Relaxed structures: Zn4ZrP2As2

Biaxial strain was applied to Zn4ZrP2As2 in the (001) plane. Positive strain is tensile. Indices refer to the conventional cell of the ordered crystal (P4/mmm). The atoms and the rest of the lattice relaxed, so that the only stress is the imposed one.

Zn4ZrP2As2 (P4/mmm), -1% biaxial strain in the (001) plane, relaxed in PBEsol (GPAW):
{"group": "P4/mmm", "cell": {"a": 3.859, "c": 11.442}, "sites": [["As", "1a", 0, 0, 0], ["As", "1b", 0, 0, 0.5], ["P", "2h", 0.5, 0.5, 0.268], ["Zn", "4i", 0, 0.5, 0.1519], ["Zr", "1d", 0.5, 0.5, 0.5]]}

Zn4ZrP2As2 (P4/mmm), +1% biaxial strain in the (001) plane, relaxed in PBEsol (GPAW):
{"group": "P4/mmm", "cell": {"a": 3.937, "c": 11.306}, "sites": [["As", "1a", 0, 0, 0], ["As", "1b", 0, 0, 0.5], ["P", "2h", 0.5, 0.5, 0.2651], ["Zn", "4i", 0, 0.5, 0.1511], ["Zr", "1d", 0.5, 0.5, 0.5]]}

Zn4ZrP2As2 (P4/mmm), +2% biaxial strain in the (001) plane, relaxed in PBEsol (GPAW):
{"group": "P4/mmm", "cell": {"a": 3.976, "c": 11.238}, "sites": [["As", "1a", 0, 0, 0], ["As", "1b", 0, 0, 0.5], ["P", "2h", 0.5, 0.5, 0.2636], ["Zn", "4i", 0, 0.5, 0.1508], ["Zr", "1d", 0.5, 0.5, 0.5]]}

Zn4ZrP2As2 (P4/mmm), +2% biaxial strain in the (001) plane, other dimensions held, relaxed in PBEsol (GPAW):
{"group": "P4/mmm", "cell": {"a": 3.976, "c": 11.374}, "sites": [["As", "1a", 0, 0, 0], ["As", "1b", 0, 0, 0.5], ["P", "2h", 0.5, 0.5, 0.264], ["Zn", "4i", 0, 0.5, 0.151], ["Zr", "1d", 0.5, 0.5, 0.5]]}
